Relaxed point defects in Hf2AsSb (P-6m2)

Each is one defect in a periodic cell, named by the atoms that it adds and removes. Nearby atoms may have rearranged, and its site needn't be the most stable one. Unless it was free, the lattice is the bulk crystal's, which may come from another functional.

One interstitial O atom (As12Hf24OSb12), relaxed in r2SCAN with the lattice free:
49
Lattice="-3.9239 -6.7965 6.7574 -7.8479 0 -6.7574 3.9239 -6.7964 -6.7575" pbc="T T T"
Hf -4.039 -6.873 -12.063
Sb -3.964 -8.988 -10.108
Sb -5.809 -5.666 -10.134
Hf -5.873 -10.266 -8.355
Hf -0.246 -6.671 -8.346
Hf -3.663 -6.635 -8.346
Hf -5.782 -3.423 -8.344
O -1.944 -5.666 -7.834
As -5.819 -7.867 -6.916
As -1.955 -8.057 -6.555
As -4.009 -4.462 -6.555
As 0.131 -4.48 -6.555
Hf -5.866 -10.045 -5.305
Hf -1.95 -10.332 -5.192
Hf -7.772 -6.819 -5.238
Hf -3.984 -6.837 -5.151
Hf 0.089 -6.847 -5.151
Hf -5.982 -3.329 -5.192
Hf -1.938 -3.314 -5.151
Sb -5.868 -12.463 -3.837
Sb -7.735 -9.053 -3.35
Sb -3.936 -9.116 -3.376
Sb -0.009 -9.106 -3.365
Sb -1.944 -5.666 -3.445
Sb -5.891 -5.623 -3.365
Sb -3.936 -2.217 -3.376
Hf -5.848 -10.49 -1.588
Hf -2.006 -10.26 -1.587
Hf -7.887 -6.761 -1.598
Hf -3.873 -6.796 -1.614
Hf -0.001 -6.772 -1.614
Hf -1.958 -3.431 -1.614
Hf -5.892 -3.315 -1.587
As -5.837 -8.007 -0.159
As -2.025 -1.125 -0.159
As 0.019 -11.324 -0.041
As -9.798 -7.933 -0.041
As -1.926 -7.935 -0.043
As -7.826 -4.538 -0.041
As -3.918 -4.547 -0.043
As 0.012 -4.516 -0.043
Hf -7.699 -6.877 1.452
Hf -3.953 -6.839 1.52
Hf -1.956 -3.34 1.52
Hf -1.825 -10.135 1.566
Sb -1.944 -5.666 3.272
Sb -3.857 -9.067 3.393
Sb -5.905 -5.754 3.407
Hf -3.845 -6.769 5.159
